Relaxed surfaces of InZnF3 (P63/mmc)

Miller indices refer to the conventional cell with roughly a = 5.9 Å, c = 14.4 Å. A slab's termination, or an adsorbate's site, needn't be the most stable one. Unless it was free, the lattice is the bulk crystal's, which may come from another functional.

A (11-22) slab (72 F, 24 In and 24 Zn atoms), relaxed in r2SCAN with the first 48 atoms held:
120
Lattice="10.224 0 0 0 15.5354 0 0 0 24.8385" pbc="T T F"
F 4.276 6.063 10.322
F 0.836 13.831 10.322
Zn 6.816 2.399 10.442
F 9.388 6.042 10.373
Zn 8.52 10.167 10.442
F 5.948 13.81 10.373
In 3.408 3.005 10.691
In 1.704 10.773 10.691
F 8.552 3.315 10.818
F 6.784 11.082 10.818
F 7.583 0.575 11.129
F 7.753 8.343 11.129
Zn 0 4.403 11.265
Zn 5.112 12.171 11.265
F 2.471 0.464 11.401
F 2.641 8.232 11.401
F 1.672 5.492 11.712
F 3.44 13.26 11.712
In 6.816 5.802 11.84
In 8.52 13.57 11.84
Zn 3.408 6.408 12.088
Zn 1.704 14.176 12.088
F 5.948 2.744 12.208
F 0.836 2.764 12.157
F 4.276 10.532 12.157
F 9.388 10.511 12.208
In 0 7.727 12.63
F 4.943 7.727 12.63
F 0.169 15.494 12.63
In 5.112 15.494 12.63
F 4.276 4.921 13.103
F 9.388 4.942 13.052
F 0.836 12.689 13.103
F 5.948 12.71 13.052
Zn 1.704 1.278 13.172
Zn 3.408 9.045 13.172
In 8.52 1.884 13.421
In 6.816 9.651 13.421
F 3.44 2.193 13.548
F 1.672 9.961 13.548
F 2.641 7.222 13.86
F 2.471 14.989 13.86
Zn 5.112 3.282 13.995
Zn 0 11.05 13.995
F 7.753 7.11 14.131
F 7.583 14.878 14.131
F 6.784 4.371 14.442
F 8.552 12.138 14.442
F 0.807 4.487 6.673
F 4.305 12.254 6.673
In 5.63 1.928 7.329
In 8.907 4.863 7.339
In 9.706 9.696 7.329
In 6.429 12.631 7.339
F 9.326 7.109 7.619
F 6.01 14.877 7.619
F 3.732 4.426 7.844
F 4.477 7.118 7.786
F 1.38 12.194 7.844
F 0.635 14.886 7.786
Zn 1.967 3.682 7.899
Zn 3.145 11.45 7.899
F 2.453 1.854 8.159
F 2.659 9.621 8.159
In 2.295 7.292 8.462
In 2.817 15.06 8.462
Zn 5.184 5.525 8.65
Zn 10.152 13.293 8.65
F 7.587 1.529 8.662
F 7.749 9.296 8.662
F 6.853 6.5 9.056
F 8.483 14.268 9.056
F 5.986 3.798 9.238
F 9.35 11.566 9.238
Zn 8.548 7.491 9.389
Zn 6.788 15.258 9.389
F 0.816 3.889 9.472
F 4.296 11.657 9.472
In 9.997 1.129 9.732
F 5.284 1.2 9.725
In 5.339 8.897 9.732
F 10.052 8.968 9.725
In 1.238 5.111 14.231
In 3.874 12.878 14.231
F 6.047 1.603 14.636
F 9.289 9.371 14.636
F 0.717 1.571 14.85
F 4.395 9.338 14.85
Zn 8.348 5.361 14.998
Zn 6.988 13.129 14.998
F 10.112 6.594 15.139
F 5.224 14.362 15.139
In 5.128 6.732 15.581
In 10.208 14.5 15.581
F 9.531 3.949 15.707
F 5.805 11.717 15.707
Zn 6.693 0.241 15.936
F 4.419 3.602 15.896
Zn 8.643 8.009 15.936
F 0.693 11.37 15.896
Zn 2.638 4.27 16.217
Zn 2.474 12.037 16.217
F 8.258 1.586 16.422
F 7.078 9.353 16.422
Zn 10.144 2.244 16.525
Zn 5.192 10.012 16.525
F 7.819 6.373 16.616
F 7.517 14.141 16.616
F 3.032 5.912 17.151
F 2.08 13.68 17.151
F 5.65 1.061 17.344
F 1.556 3.099 17.261
F 9.686 8.828 17.344
F 3.556 10.867 17.261
F 0.488 0.589 17.438
In 6.437 3.122 17.429
F 4.624 8.357 17.438
In 8.899 10.89 17.429
In 2.635 0.176 18.141
In 2.477 7.944 18.141

A (21-30) slab (108 F, 36 In and 36 Zn atoms), relaxed in r2SCAN with the first 64 atoms held:
180
Lattice="14.3703 0 0 0 15.6174 0 0 0 25.8689" pbc="T T F"
F 3.593 3.96 10.842
F 3.593 11.547 11.034
F 10.778 11.879 10.97
F 10.778 3.849 11.162
F 8.362 2.21 11.3
F 13.193 2.21 11.3
Zn 2.167 10.04 11.324
Zn 5.018 10.04 11.324
In 8.697 10.04 11.324
In 12.858 10.04 11.324
F 1.177 0.568 11.616
F 6.008 0.568 11.616
F 1.177 8.335 11.652
F 6.008 8.335 11.652
F 10.778 14.391 11.84
Zn 0 6.693 11.968
In 3.593 6.693 11.968
Zn 7.185 6.693 11.968
In 10.778 6.693 11.968
F 3.593 14.613 12.096
F 8.362 5.051 12.284
F 13.193 5.051 12.284
F 8.362 12.818 12.32
F 13.193 12.818 12.32
In 1.512 3.347 12.612
In 5.673 3.347 12.612
Zn 9.352 3.347 12.612
Zn 12.203 3.347 12.612
F 1.177 11.176 12.636
F 6.008 11.176 12.636
F 3.593 9.537 12.774
F 10.778 1.84 12.902
F 3.593 1.507 12.966
F 10.778 9.427 13.094
F 8.362 7.788 13.232
F 13.193 7.788 13.232
Zn 2.167 0 13.256
Zn 5.018 0 13.256
In 8.697 0 13.256
In 12.858 0 13.256
F 1.177 6.146 13.549
F 6.008 6.146 13.549
F 1.177 13.913 13.584
F 6.008 13.913 13.584
F 10.778 4.351 13.773
Zn 0 12.271 13.901
In 3.593 12.271 13.901
Zn 7.185 12.271 13.901
In 10.778 12.271 13.901
F 3.593 4.573 14.029
F 8.362 10.629 14.217
F 13.193 10.629 14.217
F 8.362 2.778 14.253
F 13.193 2.778 14.253
In 1.512 8.924 14.545
In 5.673 8.924 14.545
Zn 9.352 8.924 14.545
Zn 12.203 8.924 14.545
F 1.177 1.136 14.569
F 6.008 1.136 14.569
F 3.593 15.115 14.707
F 10.778 7.417 14.835
F 3.593 7.085 14.899
F 10.778 15.004 15.027
F 3.593 14.008 6.277
F 0.989 12.159 7.171
F 6.196 12.159 7.171
F 10.778 8.456 7.387
Zn 2.127 13.681 7.486
Zn 5.058 13.681 7.486
F 8.105 6.842 7.701
F 13.45 6.842 7.701
In 8.538 15.008 7.673
In 13.017 15.008 7.673
In 1.285 7.219 7.844
In 5.9 7.219 7.844
In 10.778 10.754 7.779
F 1.159 5.063 7.864
F 6.026 5.063 7.864
In 3.593 9.889 8.066
F 8.424 9.688 8.205
F 13.132 9.688 8.205
F 1.011 15.023 8.157
F 6.174 15.023 8.157
F 3.593 3.347 8.327
F 10.778 3.412 8.307
Zn 7.213 11.135 8.428
Zn 14.342 11.135 8.428
F 8.168 1.487 8.511
F 13.388 1.487 8.511
Zn 9.354 7.862 8.738
Zn 12.201 7.862 8.738
F 3.593 13.171 8.707
In 8.727 4.434 8.879
In 12.829 4.434 8.879
F 3.593 5.943 9.121
F 10.778 6.448 9.144
F 8.302 12.408 9.328
F 13.254 12.408 9.328
F 10.778 13.925 9.279
In 3.593 1.371 9.353
Zn 2.179 4.454 9.388
Zn 5.006 4.454 9.388
F 1.396 10.532 9.552
F 5.789 10.532 9.552
In 10.778 1.588 9.771
F 1.408 2.594 9.798
F 5.778 2.594 9.798
F 10.778 9.129 9.812
Zn 0.026 1.186 10.128
Zn 7.159 1.186 10.128
F 3.593 9.04 10.169
F 8.182 15.004 10.195
F 13.373 15.004 10.195
F 8.443 7.485 10.492
F 13.112 7.485 10.492
F 1.136 5.582 10.714
F 6.049 5.582 10.714
Zn 9.387 13.432 10.675
Zn 12.168 13.432 10.675
In 1.565 13.454 10.905
In 5.62 13.454 10.905
In 8.75 5.51 14.964
In 12.805 5.51 14.964
Zn 2.202 5.532 15.194
Zn 4.983 5.532 15.194
F 8.321 13.382 15.154
F 13.234 13.382 15.154
F 1.258 11.479 15.377
F 5.927 11.479 15.377
Zn 7.211 2.16 15.741
Zn 14.344 2.16 15.741
F 0.997 3.96 15.674
F 6.188 3.96 15.674
F 10.778 9.924 15.7
F 8.593 0.753 16.071
F 12.963 0.753 16.071
In 3.593 1.759 16.097
F 3.593 9.835 16.057
F 8.582 8.432 16.317
F 12.974 8.432 16.317
In 10.778 1.975 16.515
F 1.116 6.556 16.541
F 6.069 6.556 16.541
Zn 9.364 14.51 16.481
Zn 12.191 14.51 16.481
F 3.593 5.039 16.59
F 3.593 12.516 16.725
F 10.778 13.021 16.748
In 1.542 14.53 16.99
In 5.643 14.53 16.99
Zn 2.169 11.102 17.131
Zn 5.016 11.102 17.131
F 10.778 5.793 17.162
F 0.982 1.86 17.358
F 6.203 1.86 17.358
Zn 0.028 7.829 17.441
Zn 7.157 7.829 17.441
F 10.778 0 17.542
F 3.593 15.552 17.562
F 8.196 3.941 17.712
F 13.359 3.941 17.712
F 1.239 9.276 17.664
F 5.946 9.276 17.664
In 10.778 9.075 17.803
In 8.47 11.744 18.025
In 13.085 11.744 18.025
F 8.344 13.901 18.005
F 13.211 13.901 18.005
In 3.593 8.21 18.09
In 1.353 3.956 18.196
In 5.832 3.956 18.196
F 0.92 12.122 18.168
F 6.265 12.122 18.168
Zn 9.313 5.283 18.383
Zn 12.243 5.283 18.383
F 3.593 10.508 18.482
F 8.174 6.805 18.698
F 13.381 6.805 18.698
F 10.778 4.956 19.592

A (11-22) slab (72 F, 24 In and 24 Zn atoms), relaxed in r2SCAN with the first 46 atoms held:
120
Lattice="10.224 0 0 0 15.5354 0 0 0 25.2602" pbc="T T F"
Zn 1.704 0.883 10.723
Zn 3.408 8.651 10.723
F 0.836 5.007 10.792
F 5.948 4.986 10.843
F 4.276 12.775 10.792
F 9.388 12.754 10.843
F 0.169 2.202 11.265
In 5.112 2.202 11.265
In 0 9.969 11.265
F 4.943 9.969 11.265
F 4.276 7.164 11.738
F 9.388 7.185 11.687
F 0.836 14.932 11.738
F 5.948 14.952 11.687
Zn 1.704 3.52 11.807
Zn 3.408 11.288 11.807
In 8.52 4.126 12.056
In 6.816 11.894 12.056
F 3.44 4.436 12.183
F 1.672 12.204 12.183
F 2.471 1.697 12.494
F 2.641 9.464 12.494
Zn 5.112 5.525 12.63
Zn 0 13.293 12.63
F 7.583 1.585 12.766
F 7.753 9.353 12.766
F 6.784 6.614 13.077
F 8.552 14.381 13.077
In 1.704 6.923 13.205
In 3.408 14.691 13.205
F 5.948 3.886 13.523
Zn 8.52 7.529 13.453
F 9.388 11.654 13.523
Zn 6.816 15.297 13.453
F 0.836 3.865 13.573
F 4.276 11.633 13.573
In 0 1.08 13.995
F 5.281 1.08 13.995
In 5.112 8.848 13.995
F 10.055 8.848 13.995
F 4.276 6.063 14.417
F 0.836 13.831 14.417
Zn 6.816 2.399 14.537
F 9.388 6.042 14.468
Zn 8.52 10.167 14.537
F 5.948 13.81 14.468
F 7.646 11.461 7.436
F 8.344 0.873 7.466
F 7.847 3.627 7.641
In 1.474 8.276 7.724
In 3.572 0.645 7.801
F 6.734 9.013 7.82
In 5.434 10.941 7.817
F 9.535 13.655 8.004
F 0.673 6.076 8.176
F 4.161 14.029 8.218
Zn 6.981 1.966 8.27
In 0.159 3.787 8.275
F 5.927 6.091 8.251
Zn 8.433 9.758 8.286
F 9.993 10.909 8.579
F 5.489 3.209 8.725
Zn 9.43 15.397 8.659
In 3.784 5.594 8.836
F 9.475 8.183 8.768
F 1.047 0.393 8.9
F 5.861 0.521 8.978
In 1.988 12.563 9.02
Zn 6.887 4.662 9.052
F 4.198 8.008 9.077
Zn 8.524 12.375 9.078
F 6.852 13.336 9.508
F 8.67 5.242 9.641
Zn 5.181 14.303 9.892
Zn 10.158 6.612 9.987
F 2.627 10.482 10.025
F 7.667 10.673 9.95
F 2.472 2.661 10.143
F 1.627 7.814 10.079
In 6.498 7.901 10.103
F 7.657 2.485 10.154
F 3.49 0.09 10.254
In 8.576 0.55 11.007
In 3.464 2.732 14.253
F 8.602 3.192 15.006
F 7.584 0.621 15.117
F 2.545 0.797 15.106
F 7.739 8.335 15.235
In 1.386 10.917 15.157
F 6.739 11.003 15.182
F 2.555 8.144 15.31
Zn 5.046 12.206 15.273
Zn 0.069 4.514 15.369
F 3.558 13.575 15.619
F 1.74 5.481 15.753
In 7.1 6.255 16.24
Zn 3.412 6.442 16.182
F 9.31 10.81 16.183
Zn 1.775 14.156 16.208
F 0.749 2.761 16.283
F 6.159 2.889 16.36
In 8.896 13.223 16.425
F 0.377 0.074 16.536
F 4.363 10.635 16.492
Zn 4.318 3.42 16.602
F 4.881 7.909 16.682
Zn 1.869 1.316 16.991
F 9.273 4.789 17.043
Zn 3.321 9.059 16.975
F 0.815 12.726 17.01
In 5.271 15.03 16.985
F 5.785 12.741 17.084
F 4.423 5.163 17.256
In 0.322 7.876 17.443
F 1.622 9.805 17.441
In 8.684 2.638 17.459
In 6.586 10.542 17.536
F 2.735 15.191 17.619
F 3.232 2.409 17.794
F 2.534 7.357 17.824

A (11-26) slab (108 F, 36 In and 36 Zn atoms), relaxed in r2SCAN with the first 64 atoms held:
180
Lattice="10.224 0 0 0 22.8056 0 0 0 24.9898" pbc="T T F"
In 6.816 0.897 10.381
In 8.52 12.299 10.381
Zn 3.408 1.309 10.889
Zn 1.704 12.712 10.889
F 7.753 3.468 10.974
F 5.948 10.964 11.033
F 7.583 14.87 10.974
F 9.388 22.367 11.033
F 4.276 7.146 11.1
F 9.388 7.189 11.065
Zn 0 9.055 11.067
F 0.836 10.921 11.068
F 0.836 18.549 11.1
F 5.948 18.592 11.065
Zn 5.112 20.458 11.067
F 4.276 22.324 11.068
F 2.641 3.24 11.159
Zn 8.52 5.398 11.244
F 2.471 14.643 11.159
Zn 6.816 16.801 11.244
In 1.704 5.811 11.752
In 3.408 17.213 11.752
In 0 2.208 11.996
F 4.943 2.208 11.996
F 6.784 6.022 12.012
F 8.552 9.797 11.981
F 0.169 13.611 11.996
In 5.112 13.611 11.996
F 8.552 17.424 12.012
F 6.784 21.199 11.981
In 3.408 10.008 12.241
In 1.704 21.411 12.241
Zn 6.816 10.421 12.749
Zn 8.52 21.823 12.749
F 2.641 1.176 12.834
F 2.471 12.579 12.834
F 4.276 4.897 12.925
Zn 5.112 6.763 12.926
F 5.948 8.629 12.928
F 0.836 8.672 12.893
F 0.836 16.3 12.925
Zn 0 18.166 12.926
F 9.388 20.032 12.928
F 4.276 20.075 12.893
F 7.753 0.948 13.019
F 9.388 4.854 12.96
F 7.583 12.351 13.019
F 5.948 16.257 12.96
Zn 3.408 3.106 13.103
Zn 1.704 14.509 13.103
In 6.816 3.519 13.612
In 8.52 14.922 13.612
F 3.44 7.505 13.84
F 1.672 18.908 13.84
F 1.672 3.73 13.872
In 0 11.319 13.856
F 5.281 11.319 13.856
F 3.44 15.133 13.872
In 5.112 22.722 13.856
F 10.055 22.722 13.856
In 8.52 7.716 14.1
In 6.816 19.119 14.1
Zn 1.704 8.129 14.609
Zn 3.408 19.532 14.609
F 1.96 5.608 6.449
F 3.152 17.011 6.449
F 5.794 0.492 6.899
F 9.542 11.895 6.899
F 4.554 3.802 6.98
F 8.09 8.727 6.977
F 0.558 15.205 6.98
F 7.246 20.129 6.977
F 9.769 4.095 7.474
F 5.567 15.498 7.474
F 0.947 0.419 7.556
Zn 5.361 2.217 7.627
Zn 3.397 5.205 7.591
In 0.173 6.389 7.623
Zn 8.666 10.372 7.631
F 4.165 11.821 7.556
Zn 9.975 13.62 7.627
Zn 1.715 16.608 7.591
In 4.939 17.791 7.623
Zn 6.67 21.775 7.631
In 1.406 2.706 7.99
F 4.463 6.789 8.011
In 3.706 14.108 7.99
F 0.649 18.192 8.011
In 2.247 10.557 8.079
In 2.865 21.96 8.079
F 7.063 2.784 8.264
F 8.273 14.186 8.264
F 6.973 10.994 8.381
F 8.363 22.397 8.381
Zn 8.64 3.67 9.022
In 7.134 7.97 9.001
F 4.192 9.481 9.032
Zn 6.696 15.073 9.022
In 8.202 19.373 9.001
F 0.92 20.883 9.032
F 4.269 1.617 9.1
F 0.843 13.019 9.1
F 9.752 1.958 9.208
F 2.387 5.884 9.194
Zn 5.211 11.303 9.192
F 5.584 13.361 9.208
F 2.725 17.287 9.194
Zn 10.125 22.706 9.192
F 7.666 5.455 9.316
F 9.382 9.627 9.297
F 7.67 16.858 9.316
F 5.954 21.03 9.297
Zn 3.425 7.676 9.441
Zn 1.687 19.079 9.441
F 1.836 0.431 10.015
F 3.276 11.834 10.015
F 1.753 8.457 10.11
F 3.359 19.86 10.11
F 10.059 4.582 10.208
F 5.277 15.985 10.208
In 5.369 4.65 10.351
In 9.967 16.053 10.351
F 9.366 2.654 14.457
F 5.97 14.057 14.457
F 6.183 6.354 14.603
F 9.153 17.757 14.603
F 4.459 2.533 14.708
F 0.653 13.936 14.708
Zn 10.194 4.485 14.751
Zn 5.142 15.888 14.751
Zn 8.639 0.849 14.959
F 0.535 6.485 15.037
F 2.014 10.043 15.032
F 7.61 10.42 14.95
Zn 6.697 12.252 14.959
F 4.577 17.888 15.037
F 3.098 21.446 15.032
F 7.726 21.823 14.95
F 7.051 1.842 15.907
F 8.442 4.911 15.865
F 8.285 13.245 15.907
F 6.894 16.314 15.865
In 1.712 1.769 16.012
In 3.4 13.172 16.012
Zn 6.753 5.89 16.397
Zn 8.583 17.293 16.397
Zn 5.239 2.387 16.512
F 0.617 3.773 16.501
F 2.383 7.748 16.452
In 4.477 8.838 16.539
Zn 10.097 13.79 16.512
F 4.495 15.176 16.501
F 2.729 19.151 16.452
In 0.635 20.241 16.539
F 9.606 1.089 16.662
F 7.887 7.484 16.687
F 10.199 9.073 16.694
F 5.73 12.492 16.662
F 7.449 18.887 16.687
F 5.137 20.476 16.694
Zn 1.407 10.403 16.893
Zn 3.705 21.805 16.893
F 4.839 0.521 17.045
F 0.273 11.923 17.045
F 6.092 4.131 17.172
F 9.244 15.534 17.172
In 7.842 9.766 17.266
In 7.494 21.169 17.266
F 3.661 3.132 17.373
F 5.172 6.585 17.366
F 1.451 14.535 17.373
F 10.164 17.988 17.366
In 0.453 6.815 17.473
In 4.659 18.217 17.473
In 8.776 3.057 17.645
In 6.56 14.46 17.645
F 2.925 10.058 17.886
F 2.187 21.461 17.886
In 4.252 4.9 18.681
In 0.86 16.303 18.681

A (10-12) slab (54 F, 18 In and 18 Zn atoms), relaxed in r2SCAN with the first 40 atoms held:
90
Lattice="5.9028 0 0 0 17.6362 0 0 0 28.2741" pbc="T T F"
Zn 2.951 16.786 11.492
In 0 8.502 11.872
F 2.951 14.735 11.916
F 0 11.699 12.017
In 2.951 5.818 12.054
F 2.951 8.756 12.092
In 0 14.636 12.054
F 0 5.72 12.192
In 2.951 11.953 12.237
Zn 0 3.669 12.616
F 1.448 17.089 12.773
F 4.455 17.089 12.773
F 0 1.856 13.457
In 2.951 2.147 13.625
Zn 0 11.499 14.005
F 1.329 4.386 14.068
F 4.574 4.386 14.068
F 1.503 7.302 14.136
F 4.4 7.302 14.136
Zn 2.951 8.746 14.137
F 1.503 10.189 14.138
F 4.4 10.189 14.138
Zn 0 17.564 14.137
F 1.329 13.106 14.206
F 4.574 13.106 14.206
Zn 0 5.992 14.269
In 2.951 15.344 14.649
F 0 15.635 14.817
F 1.448 0.402 15.501
F 4.455 0.402 15.501
Zn 0 13.822 15.658
In 2.951 5.538 16.037
F 0 11.771 16.082
In 0 2.855 16.22
F 2.951 8.735 16.182
In 2.951 11.673 16.22
F 0 5.793 16.257
F 2.951 2.757 16.358
In 0 8.99 16.402
Zn 2.951 0.705 16.782
F 4.111 6.042 7.461
F 0.873 5.95 7.674
In 5.276 8.269 7.765
In 5.367 4.249 7.914
In 0.55 14.574 7.951
F 2.757 14.649 8
F 2.844 8.367 8.114
Zn 2.53 6.395 8.521
F 2.861 4.323 9.094
F 4.417 10.364 9.836
F 1.36 13.13 9.75
F 4.551 7.611 9.932
F 4.592 13.149 9.95
Zn 3.09 14.403 9.857
F 1.413 10.222 9.975
Zn 2.966 8.96 10.052
Zn 0.014 11.598 10.061
F 1.534 16.055 10.115
F 4.33 16.089 10.142
In 0.004 0.3 10.159
F 1.853 7.128 10.204
Zn 2.962 2.842 10.269
F 2.933 0.923 10.439
F 4.566 3.166 11.258
F 1.472 3.18 11.412
F 4.424 14.313 16.854
F 1.332 14.323 17.022
F 2.967 16.569 17.834
Zn 2.939 14.649 18.005
F 1.572 1.403 18.132
F 4.049 10.363 18.071
In 5.899 17.191 18.113
F 4.368 1.436 18.159
Zn 5.89 5.893 18.213
Zn 2.936 8.532 18.222
F 1.311 4.342 18.324
F 4.491 7.27 18.299
F 1.351 9.879 18.341
Zn 2.813 3.088 18.417
F 1.487 7.126 18.437
F 4.543 4.362 18.524
F 3.048 13.17 19.181
Zn 3.369 11.098 19.752
F 3.056 9.126 20.16
F 3.147 2.843 20.275
In 5.354 2.919 20.323
In 0.526 13.243 20.353
In 0.625 9.223 20.509
F 5.024 11.543 20.602
F 1.785 11.451 20.807

A (11-20) slab (72 F, 24 In and 24 Zn atoms), relaxed in r2SCAN with the first 48 atoms held:
120
Lattice="10.224 0 0 0 14.3703 0 0 0 26.2006" pbc="T T F"
Zn 5.112 0 11.625
F 3.44 1.177 11.625
In 8.52 1.512 11.625
Zn 1.704 2.167 11.625
F 0.169 3.593 11.625
In 5.112 3.593 11.625
Zn 1.704 5.018 11.625
In 8.52 5.673 11.625
F 3.44 6.008 11.625
Zn 5.112 7.185 11.625
F 6.784 8.362 11.625
In 1.704 8.697 11.625
Zn 8.52 9.352 11.625
In 5.112 10.778 11.625
F 10.055 10.778 11.625
Zn 8.52 12.203 11.625
In 1.704 12.858 11.625
F 6.784 13.193 11.625
F 2.471 3.593 12.954
F 7.753 10.778 12.954
F 0.836 1.177 13.128
F 5.948 1.177 13.073
F 0.836 6.008 13.128
F 5.948 6.008 13.073
F 4.276 8.362 13.073
F 9.388 8.362 13.128
F 4.276 13.193 13.073
F 9.388 13.193 13.128
F 7.583 3.593 13.247
F 2.641 10.778 13.247
Zn 0 0 14.576
F 8.552 1.177 14.576
In 3.408 1.512 14.576
Zn 6.816 2.167 14.576
In 0 3.593 14.576
F 5.281 3.593 14.576
Zn 6.816 5.018 14.576
In 3.408 5.673 14.576
F 8.552 6.008 14.576
Zn 0 7.185 14.576
F 1.672 8.362 14.576
In 6.816 8.697 14.576
Zn 3.408 9.352 14.576
In 0 10.778 14.576
F 4.943 10.778 14.576
Zn 3.408 12.203 14.576
In 6.816 12.858 14.576
F 1.672 13.193 14.576
F 7.871 3.593 7.421
F 2.353 10.778 7.421
F 6.014 0.98 7.472
F 6.014 6.205 7.472
F 4.21 8.165 7.472
F 4.21 13.391 7.472
In 3.82 1.356 8.166
In 3.82 5.83 8.166
In 6.404 8.541 8.166
In 6.404 13.015 8.166
In 10.068 3.593 8.348
In 0.156 10.778 8.348
F 8.82 1.155 8.391
F 8.82 6.03 8.391
F 1.404 8.34 8.391
F 1.404 13.216 8.391
Zn 7.014 2.172 8.622
Zn 7.014 5.013 8.622
Zn 3.21 9.358 8.622
Zn 3.21 12.198 8.622
F 5.544 3.593 8.719
F 4.68 10.778 8.719
Zn 0 0 8.965
Zn 0 7.185 8.965
F 7.989 3.593 9.92
F 2.235 10.778 9.92
F 0.871 1.26 10.089
F 0.871 5.925 10.089
F 9.353 8.445 10.089
F 9.353 13.11 10.089
F 6.062 1.149 10.155
F 6.062 6.036 10.155
F 4.162 8.334 10.155
F 4.162 13.221 10.155
F 2.537 3.593 10.415
F 7.687 10.778 10.415
F 7.649 3.593 15.786
F 2.575 10.778 15.786
F 0.95 1.149 16.046
F 0.95 6.036 16.046
F 9.274 8.334 16.046
F 9.274 13.221 16.046
F 5.983 1.26 16.112
F 5.983 5.925 16.112
F 4.241 8.445 16.112
F 4.241 13.11 16.112
F 2.877 3.593 16.28
F 7.347 10.778 16.28
Zn 5.112 0 17.236
Zn 5.112 7.185 17.236
F 0.432 3.593 17.481
F 9.792 10.778 17.481
Zn 1.902 2.172 17.579
Zn 1.902 5.013 17.579
Zn 8.322 9.358 17.579
Zn 8.322 12.198 17.579
F 3.708 1.155 17.81
F 3.708 6.03 17.81
F 6.516 8.34 17.81
F 6.516 13.216 17.81
In 4.956 3.593 17.853
In 5.268 10.778 17.853
In 8.932 1.356 18.035
In 8.932 5.83 18.035
In 1.292 8.541 18.035
In 1.292 13.015 18.035
F 0.902 0.98 18.729
F 0.902 6.205 18.729
F 9.322 8.165 18.729
F 9.322 13.391 18.729
F 2.759 3.593 18.779
F 7.465 10.778 18.779

A (11-23) slab (90 F, 30 In and 30 Zn atoms), relaxed in r2SCAN with the first 63 atoms held:
150
Lattice="10.224 0 0 5.112 16.8791 0 0 0 28.1816" pbc="T T F"
Zn 8.52 6.414 11.458
Zn 10.224 12.234 11.578
Zn 6.816 1.176 11.698
In 3.408 1.734 12.041
F 12.695 16.144 12.081
F 8.552 2.019 12.217
F 4.276 4.811 12.172
F 9.388 4.783 12.219
In 5.112 7.628 12.206
F 10.055 7.628 12.206
F 4.276 10.444 12.24
F 9.388 10.473 12.194
F 8.552 13.236 12.195
F 7.583 15.99 12.331
In 13.632 13.522 12.371
Zn 6.816 14.079 12.715
Zn 10.224 3.021 12.834
Zn 8.52 8.841 12.954
F 7.753 6.93 13.338
In 11.928 9.399 13.298
F 0.836 1.259 13.45
F 11.06 12.477 13.428
F 5.948 1.23 13.497
F 1.672 4.023 13.452
F 6.784 9.684 13.473
F 5.948 12.448 13.475
F 5.281 15.293 13.463
In 10.224 15.293 13.463
In 6.816 4.308 13.628
F 2.641 6.777 13.587
Zn 3.408 4.866 13.971
Zn 5.112 10.686 14.091
Zn 6.816 16.507 14.21
In 8.52 0.185 14.554
F 7.583 14.596 14.594
F 3.44 0.471 14.73
F 4.276 3.234 14.732
F 9.388 3.263 14.685
F 4.943 6.079 14.719
In 10.224 6.079 14.719
F 4.276 8.924 14.706
F 13.664 11.688 14.708
F 9.388 8.896 14.753
F 12.695 14.442 14.844
In 8.52 11.973 14.884
Zn 11.928 12.531 15.228
Zn 5.112 1.473 15.347
Zn 3.408 7.293 15.467
In 6.816 7.851 15.81
F 2.641 5.382 15.851
F 5.948 10.929 15.941
F 6.784 2.475 15.965
F 11.896 8.136 15.986
F 11.06 10.9 15.988
In 5.112 13.745 15.975
F 10.393 13.745 15.975
F 5.948 16.561 16.01
F 11.06 16.59 15.963
In 1.704 2.76 16.14
F 7.753 5.228 16.1
Zn 8.52 3.317 16.484
Zn 10.224 9.138 16.604
Zn 11.928 14.959 16.723
F 8.334 16.063 7.241
In 4.709 0.896 7.535
F 2.416 1.709 7.471
In 13.382 16.717 7.549
Zn 6.723 16.745 7.995
F 5.725 15.014 8.064
F 10.201 0.862 8.312
F 12.085 6.959 8.329
F 11.039 4.01 8.404
In 6.615 6.699 8.537
F 6.075 4.435 8.619
F 10.721 15.584 8.605
F 12.726 9.729 8.826
Zn 1.765 2.506 9.174
In 8.058 3.226 9.34
Zn 11.093 5.645 9.322
Zn 3.257 7.927 9.254
In 8.86 14.323 9.256
F 13.415 14.953 9.312
In 10.381 9.669 9.389
F 4.293 12.124 9.437
Zn 4.843 13.949 9.377
F 9.225 6.172 9.601
F 4.37 6.323 9.579
F 7.524 0.66 9.707
F 2.281 0.589 9.772
F 3.423 3.403 9.771
F 4.759 9.099 9.849
F 9.538 11.838 9.758
Zn 4.985 4.466 10.298
Zn 11.765 15.69 10.272
Zn 3.514 10.601 10.377
F 6.756 5.725 10.803
F 6.186 2.92 10.898
In 7.036 10.872 10.929
F 5.973 13.866 10.918
F 11.01 13.965 10.887
F 5.258 0.11 11.013
F 0.784 2.584 10.956
F 11.905 11.062 10.996
F 2.485 8.094 11.107
F 7.761 8.359 11.115
In 0.155 0.053 11.19
In 11.79 6.101 11.752
F 9.33 7.286 16.78
F 10.113 4.497 17.031
F 9.281 1.612 17.082
In 5.058 4.371 17.105
F 12.708 13.011 17.08
F 4.333 1.983 17.202
F 8.47 10.011 17.17
F 7.827 12.707 17.211
F 13.796 15.6 17.172
F 4.223 7.449 17.251
Zn 0.05 0.038 17.841
In 13.086 10.629 17.779
Zn 6.76 10.838 17.775
In 8.852 15.838 17.807
Zn 8.732 5.78 17.87
F 1.593 1.182 18.447
F 2.763 3.871 18.374
F 7.904 3.965 18.429
F 11.002 9.127 18.412
F 5.372 12.279 18.353
F 11.427 15.49 18.542
F 5.865 15.073 18.635
F 5.865 9.33 18.679
F 7.012 6.491 18.793
Zn 5.369 7.516 18.781
In 9.769 12.172 18.85
Zn 6.87 13.411 18.888
In 6.81 0.967 18.993
Zn 3.286 2.011 19.069
F 4.339 0.51 19.54
F 9.674 6.134 19.524
F 7.63 11.572 19.501
F 8.534 14.125 19.53
F 14.211 16.849 19.456
In 13.761 14.612 19.574
F 5.142 3.786 19.746
Zn 3.485 4.771 20.076
F 4.459 6.488 20.101
In 10.659 3.708 20.165
In 10.928 7.83 20.397
In 7.128 4.658 20.549
F 1.824 5.547 20.601
F 2.757 2.966 20.739
